Relaxed structures from a DFT study of cyclo[CH(O)CHCHCHCHCH] adsorbed on Ir(211)

They can include metastable forms and reference structures, such as a clean host or a free molecule. Learned potentials proposed many of the starting structures, and made any amorphous part.

A slab (C6H6Ir72O), relaxed in rev-vdW-DF2 with the first 36 atoms held:
85
Lattice="10.5678 0 0 -2.1136 10.3543 0 0 0 25" pbc="T T F"
Ir 9.511 0.863 6
Ir 7.397 2.589 6
Ir 5.284 4.314 6
Ir 3.17 6.04 6
Ir 1.057 7.766 6
Ir -1.057 9.492 6
Ir 3.523 0 6.788
Ir 1.409 1.726 6.788
Ir -0.705 3.451 6.788
Ir 7.75 5.177 6.788
Ir 5.636 6.903 6.788
Ir 3.523 8.629 6.788
Ir 5.988 0.863 7.575
Ir 3.875 2.589 7.575
Ir 1.761 4.314 7.575
Ir -0.352 6.04 7.575
Ir 8.102 7.766 7.575
Ir 5.988 9.492 7.575
Ir 0 0 8.363
Ir 8.454 1.726 8.363
Ir 6.341 3.451 8.363
Ir 4.227 5.177 8.363
Ir 2.114 6.903 8.363
Ir 0 8.629 8.363
Ir 2.466 0.863 9.151
Ir 0.352 2.589 9.151
Ir 8.806 4.314 9.151
Ir 6.693 6.04 9.151
Ir 4.579 7.766 9.151
Ir 2.466 9.492 9.151
Ir 7.045 0 9.938
Ir 4.932 1.726 9.938
Ir 2.818 3.451 9.938
Ir 0.705 5.177 9.938
Ir -1.409 6.903 9.938
Ir 7.045 8.629 9.938
Ir 9.492 0.84 10.727
Ir 7.378 2.572 10.715
Ir 5.272 4.3 10.711
Ir 3.158 6.025 10.718
Ir 1.045 7.751 10.711
Ir -1.069 9.47 10.714
Ir 1.393 1.705 11.447
Ir 9.846 3.432 11.447
Ir 7.725 5.164 11.453
Ir 5.603 6.895 11.497
Ir 3.521 8.595 11.497
Ir 1.401 10.328 11.453
Ir 3.886 2.592 12.25
Ir 1.768 4.323 12.25
Ir -0.352 6.052 12.25
Ir 6.013 0.854 12.279
Ir 8.088 7.788 12.278
Ir 5.989 9.492 12.318
Ir 0.014 0.015 13.11
Ir 8.466 1.743 13.11
Ir 6.351 3.447 13.143
Ir 4.227 5.159 13.114
Ir 2.096 6.899 13.114
Ir -0.006 8.638 13.143
Ir 2.447 0.854 13.774
Ir 0.347 2.583 13.77
Ir 8.802 4.294 13.774
Ir 6.713 5.997 13.77
Ir 2.42 9.503 13.77
Ir 4.545 7.723 13.852
Ir 4.833 1.696 14.491
Ir 2.76 3.383 14.499
Ir 0.649 5.106 14.499
Ir 9.149 6.801 14.491
Ir 6.961 0 14.582
Ir 7.061 8.547 14.579
O 4.228 7.33 15.797
H 9.561 0.958 16.372
C 8.877 0.111 16.467
C 7.48 0.372 16.631
C 6.424 8.023 16.564
C 7.313 9.153 16.622
C 4.449 9.62 16.564
C 4.916 8.178 16.702
H 7.159 1.374 16.925
H 6.807 7.055 16.897
H 8.36 9.05 16.916
H 3.42 9.79 16.889
H 4.621 7.813 17.712

A slab (C6H6Ir72O), relaxed in rev-vdW-DF2 with the first 36 atoms held:
85
Lattice="10.5678 0 0 -2.1136 10.3543 0 0 0 25" pbc="T T F"
Ir 9.511 0.863 6
Ir 7.397 2.589 6
Ir 5.284 4.314 6
Ir 3.17 6.04 6
Ir 1.057 7.766 6
Ir -1.057 9.492 6
Ir 3.523 0 6.788
Ir 1.409 1.726 6.788
Ir -0.705 3.451 6.788
Ir 7.75 5.177 6.788
Ir 5.636 6.903 6.788
Ir 3.523 8.629 6.788
Ir 5.988 0.863 7.575
Ir 3.875 2.589 7.575
Ir 1.761 4.314 7.575
Ir -0.352 6.04 7.575
Ir 8.102 7.766 7.575
Ir 5.988 9.492 7.575
Ir 0 0 8.363
Ir 8.454 1.726 8.363
Ir 6.341 3.451 8.363
Ir 4.227 5.177 8.363
Ir 2.114 6.903 8.363
Ir 0 8.629 8.363
Ir 2.466 0.863 9.151
Ir 0.352 2.589 9.151
Ir 8.806 4.314 9.151
Ir 6.693 6.04 9.151
Ir 4.579 7.766 9.151
Ir 2.466 9.492 9.151
Ir 7.045 0 9.938
Ir 4.932 1.726 9.938
Ir 2.818 3.451 9.938
Ir 0.705 5.177 9.938
Ir -1.409 6.903 9.938
Ir 7.045 8.629 9.938
Ir 9.499 0.848 10.712
Ir 7.385 2.567 10.713
Ir 5.266 4.292 10.726
Ir 3.151 6.022 10.716
Ir 1.045 7.751 10.711
Ir -1.069 9.476 10.718
Ir 7.734 5.156 11.447
Ir 5.619 6.883 11.448
Ir 1.408 1.69 11.498
Ir 9.857 3.424 11.453
Ir 3.497 8.614 11.452
Ir 1.378 10.346 11.496
Ir -0.342 6.043 12.249
Ir 8.107 7.776 12.249
Ir 5.977 0.883 12.276
Ir 3.874 2.591 12.313
Ir 1.79 4.302 12.285
Ir 5.987 9.504 12.251
Ir 8.444 1.734 13.141
Ir 6.351 3.467 13.112
Ir 4.239 5.196 13.108
Ir 2.123 6.898 13.143
Ir -0.002 8.613 13.113
Ir 8.435 10.352 13.117
Ir 0.307 2.599 13.768
Ir 8.785 4.304 13.772
Ir 6.688 6.035 13.769
Ir 4.574 7.748 13.776
Ir 2.485 9.442 13.771
Ir 2.431 0.822 13.851
Ir 0.599 5.152 14.49
Ir 9.098 6.834 14.498
Ir 6.989 8.56 14.5
Ir 4.913 10.258 14.493
Ir 4.936 1.65 14.557
Ir 2.734 3.467 14.609
O 2.173 0.386 15.796
H 5.011 4.641 16.325
C 4.407 3.735 16.415
C 5.093 2.463 16.529
C 4.321 1.249 16.57
C 2.222 2.673 16.565
C 2.804 1.276 16.703
C 3.017 3.859 16.702
H 6.144 2.477 16.831
H 1.16 2.737 16.815
H 4.795 0.353 16.979
H 2.597 4.819 17.006
H 2.536 0.889 17.711

A slab (C6H6Ir72O), relaxed in rev-vdW-DF2 with the first 36 atoms held:
85
Lattice="10.5678 0 0 -2.1136 10.3543 0 0 0 25" pbc="T T F"
Ir 9.511 0.863 6
Ir 7.397 2.589 6
Ir 5.284 4.314 6
Ir 3.17 6.04 6
Ir 1.057 7.766 6
Ir -1.057 9.492 6
Ir 3.523 0 6.788
Ir 1.409 1.726 6.788
Ir -0.705 3.451 6.788
Ir 7.75 5.177 6.788
Ir 5.636 6.903 6.788
Ir 3.523 8.629 6.788
Ir 5.988 0.863 7.575
Ir 3.875 2.589 7.575
Ir 1.761 4.314 7.575
Ir -0.352 6.04 7.575
Ir 8.102 7.766 7.575
Ir 5.988 9.492 7.575
Ir 0 0 8.363
Ir 8.454 1.726 8.363
Ir 6.341 3.451 8.363
Ir 4.227 5.177 8.363
Ir 2.114 6.903 8.363
Ir 0 8.629 8.363
Ir 2.466 0.863 9.151
Ir 0.352 2.589 9.151
Ir 8.806 4.314 9.151
Ir 6.693 6.04 9.151
Ir 4.579 7.766 9.151
Ir 2.466 9.492 9.151
Ir 7.045 0 9.938
Ir 4.932 1.726 9.938
Ir 2.818 3.451 9.938
Ir 0.705 5.177 9.938
Ir -1.409 6.903 9.938
Ir 7.045 8.629 9.938
Ir 9.499 0.849 10.716
Ir 7.388 2.579 10.718
Ir 5.274 4.3 10.713
Ir 3.163 6.025 10.714
Ir 1.041 7.746 10.724
Ir -1.075 9.475 10.715
Ir 1.387 1.709 11.47
Ir 9.848 3.431 11.493
Ir 7.753 5.138 11.503
Ir 5.63 6.882 11.453
Ir 3.497 8.601 11.453
Ir 1.385 10.329 11.453
Ir 5.988 0.87 12.25
Ir 1.757 4.317 12.242
Ir 3.87 2.609 12.268
Ir -0.355 6.022 12.316
Ir 8.124 7.758 12.272
Ir 5.995 9.497 12.253
Ir 0.007 0.002 13.137
Ir 8.438 1.709 13.074
Ir 6.325 3.454 13.131
Ir 4.23 5.198 13.14
Ir 2.109 6.892 13.146
Ir -0.004 8.618 13.144
Ir 2.461 0.835 13.769
Ir 0.36 2.573 13.83
Ir 6.661 6.057 13.77
Ir 4.558 7.754 13.771
Ir 2.45 9.479 13.772
Ir 8.755 4.305 13.97
Ir 4.879 1.642 14.5
Ir 2.84 3.367 14.501
Ir 6.951 8.609 14.493
Ir 4.856 10.274 14.498
Ir 0.742 5.168 14.59
Ir 9.112 6.958 14.558
H 8.318 2.168 15.794
C -0.128 2.698 15.934
C 9.005 3.019 15.854
C 8.479 4.301 16.159
H 0.108 1.706 16.341
C 0.752 3.809 16.368
H 7.406 4.368 16.368
O 8.971 6.655 16.482
H 1.75 3.528 16.746
C 0.244 5.117 16.662
C 9.324 5.335 16.876
H 0.881 5.802 17.233
H 9.095 5.272 17.963

A slab (C6H6Ir72O), relaxed in rev-vdW-DF2 with the first 36 atoms held:
85
Lattice="10.5678 0 0 -2.1136 10.3543 0 0 0 25" pbc="T T F"
Ir 9.511 0.863 6
Ir 7.397 2.589 6
Ir 5.284 4.314 6
Ir 3.17 6.04 6
Ir 1.057 7.766 6
Ir -1.057 9.492 6
Ir 3.523 0 6.788
Ir 1.409 1.726 6.788
Ir -0.705 3.451 6.788
Ir 7.75 5.177 6.788
Ir 5.636 6.903 6.788
Ir 3.523 8.629 6.788
Ir 5.988 0.863 7.575
Ir 3.875 2.589 7.575
Ir 1.761 4.314 7.575
Ir -0.352 6.04 7.575
Ir 8.102 7.766 7.575
Ir 5.988 9.492 7.575
Ir 0 0 8.363
Ir 8.454 1.726 8.363
Ir 6.341 3.451 8.363
Ir 4.227 5.177 8.363
Ir 2.114 6.903 8.363
Ir 0 8.629 8.363
Ir 2.466 0.863 9.151
Ir 0.352 2.589 9.151
Ir 8.806 4.314 9.151
Ir 6.693 6.04 9.151
Ir 4.579 7.766 9.151
Ir 2.466 9.492 9.151
Ir 7.045 0 9.938
Ir 4.932 1.726 9.938
Ir 2.818 3.451 9.938
Ir 0.705 5.177 9.938
Ir -1.409 6.903 9.938
Ir 7.045 8.629 9.938
Ir 9.5 0.847 10.714
Ir 7.385 2.571 10.719
Ir 5.269 4.298 10.721
Ir 3.155 6.025 10.72
Ir 1.044 7.747 10.719
Ir -1.066 9.479 10.714
Ir 7.733 5.157 11.447
Ir 5.616 6.884 11.45
Ir 1.399 1.7 11.469
Ir 9.852 3.423 11.454
Ir 3.49 8.614 11.49
Ir 1.393 10.317 11.509
Ir 5.97 0.862 12.271
Ir 3.873 2.584 12.281
Ir 1.796 4.311 12.29
Ir -0.342 6.037 12.255
Ir 8.109 7.773 12.25
Ir 5.986 9.508 12.259
Ir 10.561 0.004 13.131
Ir 8.444 1.736 13.139
Ir 6.349 3.475 13.117
Ir 4.234 5.175 13.145
Ir 2.119 6.887 13.125
Ir -0.024 8.612 13.1
Ir 2.454 0.833 13.837
Ir 0.305 2.593 13.755
Ir 8.784 4.309 13.773
Ir 6.687 6.035 13.771
Ir 4.584 7.743 13.775
Ir 2.436 9.48 13.874
Ir 4.986 1.72 14.538
Ir 0.616 5.128 14.505
Ir 9.105 6.832 14.503
Ir 7.001 8.553 14.503
Ir 4.943 10.261 14.495
Ir 2.723 3.369 14.585
O 1.906 9.2 15.8
C 2.388 0.702 15.973
H 1.497 0.097 16.197
C 2.213 2.134 16.372
C 3.667 0.019 16.51
C 4.842 0.985 16.529
C 4.673 2.404 16.618
H 1.225 2.437 16.727
C 3.33 2.981 16.665
H 5.769 0.55 16.926
H 5.508 3.029 16.946
H 3.184 3.904 17.232
H 1.353 10.027 17.55
